Relaxed surfaces of Pt8AlNiPd4 (R-3m)

Miller indices refer to the conventional cell with roughly a = 5.5 Å, c = 47.1 Å. A slab's termination, or an adsorbate's site, needn't be the most stable one. Unless it was free, the lattice is the bulk crystal's, which may come from another functional.

A (0001) slab (4 Al, 4 Ni, 16 Pd and 32 Pt atoms, net moment 0.7 μB), relaxed in r2SCAN:
56
Lattice="5.514 0 0 -2.757 4.7752 0 0 0 43.5317" pbc="T T F"
Pd 0 0 7.133
Pd -1.361 2.398 7.21
Pd 1.361 2.398 7.21
Pd 0 4.755 7.21
Pt 1.388 0.801 9.428
Pt 4.126 0.801 9.428
Ni 0 3.183 9.416
Pt 2.757 3.173 9.428
Pt 0 1.609 11.619
Al 2.757 1.592 11.6
Pt -1.363 3.971 11.619
Pt 1.363 3.971 11.619
Pt 0 0 13.905
Pt 2.757 0.002 13.904
Pt 1.38 2.387 13.904
Pt 4.134 2.387 13.904
Pt 1.392 0.804 16.195
Pt 4.122 0.804 16.195
Al 0 3.183 16.193
Pt 2.757 3.168 16.195
Pt 0 1.604 18.39
Ni 2.757 1.592 18.394
Pt -1.368 3.973 18.39
Pt 1.368 3.973 18.39
Pd 2.757 0.016 20.612
Pd 1.393 2.379 20.612
Pd 4.121 2.379 20.612
Pd 0 0 20.67
Pd 1.393 0.804 22.92
Pd 4.121 0.804 22.92
Pd 0 3.183 22.861
Pd 2.757 3.167 22.92
Pt 0 1.579 25.141
Ni 2.757 1.592 25.137
Pt -1.389 3.986 25.141
Pt 1.389 3.986 25.141
Al 0 0 27.339
Pt 2.757 0.015 27.337
Pt 1.392 2.38 27.337
Pt 4.122 2.38 27.337
Pt 1.38 0.797 29.628
Pt 4.134 0.797 29.628
Pt 0 3.183 29.627
Pt 2.757 3.182 29.628
Pt 0 1.574 31.913
Al 2.757 1.592 31.932
Pt -1.394 3.988 31.913
Pt 1.394 3.988 31.913
Ni 0 0 34.115
Pt 2.757 0.011 34.103
Pt 1.388 2.382 34.103
Pt 4.126 2.382 34.103
Pd 1.361 0.786 36.321
Pd 4.153 0.786 36.321
Pd 2.757 3.204 36.321
Pd 0 3.183 36.399

A (0001) slab (4 Al, 4 Ni, 16 Pd and 32 Pt atoms, net moment 0.2 μB), relaxed in RPBE:
56
Lattice="5.5886 0 0 -2.7943 4.8398 0 0 0 43.9433" pbc="T T F"
Pd 0 0 7.121
Pd -1.384 2.428 7.201
Pd 1.384 2.428 7.201
Pd 0 4.824 7.201
Pt 1.405 0.811 9.464
Pt 4.184 0.811 9.464
Ni 0 3.227 9.472
Pt 2.794 3.218 9.464
Pt 0 1.63 11.687
Al 2.794 1.613 11.657
Pt -1.382 4.025 11.687
Pt 1.382 4.025 11.687
Pt 0 0 13.991
Pt 2.794 0.002 13.993
Pt 1.398 2.419 13.993
Pt 4.19 2.419 13.993
Pt 1.41 0.814 16.303
Pt 4.179 0.814 16.303
Al 0 3.227 16.311
Pt 2.794 3.212 16.303
Pt 0 1.626 18.53
Ni 2.794 1.613 18.533
Pt -1.386 4.027 18.53
Pt 1.386 4.027 18.53
Pd 0 0 20.849
Pd 2.794 0.014 20.795
Pd 1.41 2.413 20.795
Pd 4.179 2.413 20.795
Pd 1.41 0.814 23.148
Pd 4.179 0.814 23.148
Pd 0 3.227 23.094
Pd 2.794 3.212 23.148
Pt 0 1.601 25.413
Ni 2.794 1.613 25.411
Pt -1.408 4.04 25.413
Pt 1.408 4.04 25.413
Al 0 0 27.632
Pt 2.794 0.015 27.64
Pt 1.41 2.413 27.64
Pt 4.179 2.413 27.64
Pt 1.398 0.807 29.951
Pt 4.19 0.807 29.951
Pt 0 3.227 29.952
Pt 2.794 3.225 29.951
Pt 0 1.596 32.256
Al 2.794 1.613 32.286
Pt -1.412 4.042 32.256
Pt 1.412 4.042 32.256
Ni 0 0 34.472
Pt 2.794 0.009 34.479
Pt 1.405 2.416 34.479
Pt 4.184 2.416 34.479
Pd 1.384 0.799 36.743
Pd 4.205 0.799 36.743
Pd 2.794 3.242 36.743
Pd 0 3.227 36.822

A (0001) slab with H added as an adsorbate (4 Al, 1 H, 4 Ni, 16 Pd and 32 Pt atoms, net moment 0.2 μB), relaxed in RPBE with the first 48 atoms held:
57
Lattice="5.5886 0 0 -2.7943 4.8398 0 0 0 43.9433" pbc="T T F"
Pd 0 0 5.871
Pd -1.384 2.428 5.951
Pd 1.384 2.428 5.951
Pd 0 4.824 5.951
Pt 1.405 0.811 8.214
Pt 4.184 0.811 8.214
Ni 0 3.227 8.222
Pt 2.794 3.218 8.214
Pt 0 1.63 10.437
Al 2.794 1.613 10.407
Pt -1.382 4.025 10.437
Pt 1.382 4.025 10.437
Pt 0 0 12.741
Pt 2.794 0.002 12.743
Pt 1.398 2.419 12.743
Pt 4.19 2.419 12.743
Pt 1.41 0.814 15.053
Pt 4.179 0.814 15.053
Al 0 3.227 15.061
Pt 2.794 3.212 15.053
Pt 0 1.626 17.28
Ni 2.794 1.613 17.283
Pt -1.386 4.027 17.28
Pt 1.386 4.027 17.28
Pd 2.794 0.014 19.545
Pd 1.41 2.413 19.545
Pd 4.179 2.413 19.545
Pd 0 0 19.599
Pd 0 3.227 21.844
Pd 1.41 0.814 21.898
Pd 4.179 0.814 21.898
Pd 2.794 3.212 21.898
Pt 0 1.601 24.163
Ni 2.794 1.613 24.161
Pt -1.408 4.04 24.163
Pt 1.408 4.04 24.163
Al 0 0 26.382
Pt 2.794 0.015 26.39
Pt 1.41 2.413 26.39
Pt 4.179 2.413 26.39
Pt 1.398 0.807 28.701
Pt 4.19 0.807 28.701
Pt 0 3.227 28.702
Pt 2.794 3.225 28.701
Pt 0 1.596 31.006
Al 2.794 1.613 31.036
Pt -1.412 4.042 31.006
Pt 1.412 4.042 31.006
Pt 2.793 0.011 33.224
Pt 4.181 2.416 33.224
Ni -2.791 4.838 33.221
Pt 1.397 2.42 33.252
Pd 1.407 0.798 35.529
Pd 4.223 0.789 35.487
Pd 2.807 3.223 35.529
Pd 0.034 3.207 35.59
H -1.348 4.005 36.406

A (0001) slab with H added as an adsorbate (4 Al, 1 H, 4 Ni, 16 Pd and 32 Pt atoms, net moment 0.2 μB), relaxed in RPBE with the first 48 atoms held:
57
Lattice="5.5886 0 0 -2.7943 4.8398 0 0 0 43.9433" pbc="T T F"
Pd 0 0 5.871
Pd -1.384 2.428 5.951
Pd 1.384 2.428 5.951
Pd 0 4.824 5.951
Pt 1.405 0.811 8.214
Pt 4.184 0.811 8.214
Ni 0 3.227 8.222
Pt 2.794 3.218 8.214
Pt 0 1.63 10.437
Al 2.794 1.613 10.407
Pt -1.382 4.025 10.437
Pt 1.382 4.025 10.437
Pt 0 0 12.741
Pt 2.794 0.002 12.743
Pt 1.398 2.419 12.743
Pt 4.19 2.419 12.743
Pt 1.41 0.814 15.053
Pt 4.179 0.814 15.053
Al 0 3.227 15.061
Pt 2.794 3.212 15.053
Pt 0 1.626 17.28
Ni 2.794 1.613 17.283
Pt -1.386 4.027 17.28
Pt 1.386 4.027 17.28
Pd 2.794 0.014 19.545
Pd 1.41 2.413 19.545
Pd 4.179 2.413 19.545
Pd 0 0 19.599
Pd 0 3.227 21.844
Pd 1.41 0.814 21.898
Pd 4.179 0.814 21.898
Pd 2.794 3.212 21.898
Pt 0 1.601 24.163
Ni 2.794 1.613 24.161
Pt -1.408 4.04 24.163
Pt 1.408 4.04 24.163
Al 0 0 26.382
Pt 2.794 0.015 26.39
Pt 1.41 2.413 26.39
Pt 4.179 2.413 26.39
Pt 1.398 0.807 28.701
Pt 4.19 0.807 28.701
Pt 0 3.227 28.702
Pt 2.794 3.225 28.701
Pt 0 1.596 31.006
Al 2.794 1.613 31.036
Pt -1.412 4.042 31.006
Pt 1.412 4.042 31.006
Pt 2.796 0.007 33.229
Pt 1.404 2.418 33.229
Pt 4.183 2.415 33.229
Ni 2.784 4.834 33.227
Pd 1.374 0.793 35.464
Pd 4.195 0.793 35.545
Pd 2.785 3.236 35.545
Pd 0.006 3.23 35.596
H -1.371 2.435 36.404

A (0001) slab with H added as an adsorbate (4 Al, 1 H, 4 Ni, 16 Pd and 32 Pt atoms, net moment 0.3 μB), relaxed in RPBE with the first 48 atoms held:
57
Lattice="5.5886 0 0 -2.7943 4.8398 0 0 0 43.9433" pbc="T T F"
Pd 0 0 5.871
Pd -1.384 2.428 5.951
Pd 1.384 2.428 5.951
Pd 0 4.824 5.951
Pt 1.405 0.811 8.214
Pt 4.184 0.811 8.214
Ni 0 3.227 8.222
Pt 2.794 3.218 8.214
Pt 0 1.63 10.437
Al 2.794 1.613 10.407
Pt -1.382 4.025 10.437
Pt 1.382 4.025 10.437
Pt 0 0 12.741
Pt 2.794 0.002 12.743
Pt 1.398 2.419 12.743
Pt 4.19 2.419 12.743
Pt 1.41 0.814 15.053
Pt 4.179 0.814 15.053
Al 0 3.227 15.061
Pt 2.794 3.212 15.053
Pt 0 1.626 17.28
Ni 2.794 1.613 17.283
Pt -1.386 4.027 17.28
Pt 1.386 4.027 17.28
Pd 2.794 0.014 19.545
Pd 1.41 2.413 19.545
Pd 4.179 2.413 19.545
Pd 0 0 19.599
Pd 0 3.227 21.844
Pd 1.41 0.814 21.898
Pd 4.179 0.814 21.898
Pd 2.794 3.212 21.898
Pt 0 1.601 24.163
Ni 2.794 1.613 24.161
Pt -1.408 4.04 24.163
Pt 1.408 4.04 24.163
Al 0 0 26.382
Pt 2.794 0.015 26.39
Pt 1.41 2.413 26.39
Pt 4.179 2.413 26.39
Pt 1.398 0.807 28.701
Pt 4.19 0.807 28.701
Pt 0 3.227 28.702
Pt 2.794 3.225 28.701
Pt 0 1.596 31.006
Al 2.794 1.613 31.036
Pt -1.412 4.042 31.006
Pt 1.412 4.042 31.006
Ni 0 0 33.229
Pt 2.794 0.009 33.234
Pt 1.404 2.416 33.233
Pt 4.183 2.416 33.234
Pd 1.403 0.811 35.547
Pd 4.182 0.812 35.548
Pd 2.793 3.219 35.547
Pd 0 3.227 35.552
H 5.587 0.001 36.364

A (0001) slab with OH added as an adsorbate (4 Al, 1 H, 4 Ni, 1 O, 16 Pd and 32 Pt atoms, net moment 0.3 μB), relaxed in RPBE with the first 48 atoms held:
58
Lattice="5.5886 0 0 -2.7943 4.8398 0 0 0 43.9433" pbc="T T F"
Pd 0 0 5.871
Pd -1.384 2.428 5.951
Pd 1.384 2.428 5.951
Pd 0 4.824 5.951
Pt 1.405 0.811 8.214
Pt 4.184 0.811 8.214
Ni 0 3.227 8.222
Pt 2.794 3.218 8.214
Pt 0 1.63 10.437
Al 2.794 1.613 10.407
Pt -1.382 4.025 10.437
Pt 1.382 4.025 10.437
Pt 0 0 12.741
Pt 2.794 0.002 12.743
Pt 1.398 2.419 12.743
Pt 4.19 2.419 12.743
Pt 1.41 0.814 15.053
Pt 4.179 0.814 15.053
Al 0 3.227 15.061
Pt 2.794 3.212 15.053
Pt 0 1.626 17.28
Ni 2.794 1.613 17.283
Pt -1.386 4.027 17.28
Pt 1.386 4.027 17.28
Pd 2.794 0.014 19.545
Pd 1.41 2.413 19.545
Pd 4.179 2.413 19.545
Pd 0 0 19.599
Pd 0 3.227 21.844
Pd 1.41 0.814 21.898
Pd 4.179 0.814 21.898
Pd 2.794 3.212 21.898
Pt 0 1.601 24.163
Ni 2.794 1.613 24.161
Pt -1.408 4.04 24.163
Pt 1.408 4.04 24.163
Al 0 0 26.382
Pt 2.794 0.015 26.39
Pt 1.41 2.413 26.39
Pt 4.179 2.413 26.39
Pt 1.398 0.807 28.701
Pt 4.19 0.807 28.701
Pt 0 3.227 28.702
Pt 2.794 3.225 28.701
Pt 0 1.596 31.006
Al 2.794 1.613 31.036
Pt -1.412 4.042 31.006
Pt 1.412 4.042 31.006
Ni 0.032 0.019 33.2
Pt 2.85 0.057 33.196
Pt 1.474 2.44 33.197
Pt -1.327 2.461 33.347
Pd 1.395 0.807 35.417
Pd 4.216 0.849 35.518
Pd 2.842 3.23 35.517
Pd 0.01 3.234 35.592
O 1.382 4.032 37.043
H 1.137 3.904 37.974

A (0001) slab with OH added as an adsorbate (4 Al, 1 H, 4 Ni, 1 O, 16 Pd and 32 Pt atoms, net moment 0.1 μB), relaxed in RPBE with the first 48 atoms held:
58
Lattice="5.5886 0 0 -2.7943 4.8398 0 0 0 43.9433" pbc="T T F"
Pd 0 0 5.871
Pd -1.384 2.428 5.951
Pd 1.384 2.428 5.951
Pd 0 4.824 5.951
Pt 1.405 0.811 8.214
Pt 4.184 0.811 8.214
Ni 0 3.227 8.222
Pt 2.794 3.218 8.214
Pt 0 1.63 10.437
Al 2.794 1.613 10.407
Pt -1.382 4.025 10.437
Pt 1.382 4.025 10.437
Pt 0 0 12.741
Pt 2.794 0.002 12.743
Pt 1.398 2.419 12.743
Pt 4.19 2.419 12.743
Pt 1.41 0.814 15.053
Pt 4.179 0.814 15.053
Al 0 3.227 15.061
Pt 2.794 3.212 15.053
Pt 0 1.626 17.28
Ni 2.794 1.613 17.283
Pt -1.386 4.027 17.28
Pt 1.386 4.027 17.28
Pd 2.794 0.014 19.545
Pd 1.41 2.413 19.545
Pd 4.179 2.413 19.545
Pd 0 0 19.599
Pd 0 3.227 21.844
Pd 1.41 0.814 21.898
Pd 4.179 0.814 21.898
Pd 2.794 3.212 21.898
Pt 0 1.601 24.163
Ni 2.794 1.613 24.161
Pt -1.408 4.04 24.163
Pt 1.408 4.04 24.163
Al 0 0 26.382
Pt 2.794 0.015 26.39
Pt 1.41 2.413 26.39
Pt 4.179 2.413 26.39
Pt 1.398 0.807 28.701
Pt 4.19 0.807 28.701
Pt 0 3.227 28.702
Pt 2.794 3.225 28.701
Pt 0 1.596 31.006
Al 2.794 1.613 31.036
Pt -1.412 4.042 31.006
Pt 1.412 4.042 31.006
Ni 0.03 0.018 33.2
Pt 2.834 0.039 33.207
Pt 1.45 2.435 33.207
Pt -1.377 2.432 33.316
Pd 1.521 0.878 35.451
Pd 4.33 0.877 35.543
Pd 0.098 3.284 35.535
Pd 2.924 3.312 35.543
O 2.207 4.501 37.209
H 1.466 4.073 37.678

A (0001) slab with OH added as an adsorbate (4 Al, 1 H, 4 Ni, 1 O, 16 Pd and 32 Pt atoms), relaxed in RPBE with the first 48 atoms held:
58
Lattice="5.5886 0 0 -2.7943 4.8398 0 0 0 43.9433" pbc="T T F"
Pd 0 0 5.871
Pd -1.384 2.428 5.951
Pd 1.384 2.428 5.951
Pd 0 4.824 5.951
Pt 1.405 0.811 8.214
Pt 4.184 0.811 8.214
Ni 0 3.227 8.222
Pt 2.794 3.218 8.214
Pt 0 1.63 10.437
Al 2.794 1.613 10.407
Pt -1.382 4.025 10.437
Pt 1.382 4.025 10.437
Pt 0 0 12.741
Pt 2.794 0.002 12.743
Pt 1.398 2.419 12.743
Pt 4.19 2.419 12.743
Pt 1.41 0.814 15.053
Pt 4.179 0.814 15.053
Al 0 3.227 15.061
Pt 2.794 3.212 15.053
Pt 0 1.626 17.28
Ni 2.794 1.613 17.283
Pt -1.386 4.027 17.28
Pt 1.386 4.027 17.28
Pd 2.794 0.014 19.545
Pd 1.41 2.413 19.545
Pd 4.179 2.413 19.545
Pd 0 0 19.599
Pd 0 3.227 21.844
Pd 1.41 0.814 21.898
Pd 4.179 0.814 21.898
Pd 2.794 3.212 21.898
Pt 0 1.601 24.163
Ni 2.794 1.613 24.161
Pt -1.408 4.04 24.163
Pt 1.408 4.04 24.163
Al 0 0 26.382
Pt 2.794 0.015 26.39
Pt 1.41 2.413 26.39
Pt 4.179 2.413 26.39
Pt 1.398 0.807 28.701
Pt 4.19 0.807 28.701
Pt 0 3.227 28.702
Pt 2.794 3.225 28.701
Pt 0 1.596 31.006
Al 2.794 1.613 31.036
Pt -1.412 4.042 31.006
Pt 1.412 4.042 31.006
Ni 0.005 0.003 33.213
Pt 2.794 0.011 33.235
Pt 1.407 2.414 33.235
Pt 4.18 2.414 33.225
Pd 1.41 0.814 35.481
Pd 4.226 0.815 35.459
Pd 2.819 3.252 35.459
Pd 0.024 3.24 35.62
O 0.152 3.314 37.6
H -0.635 2.86 37.952
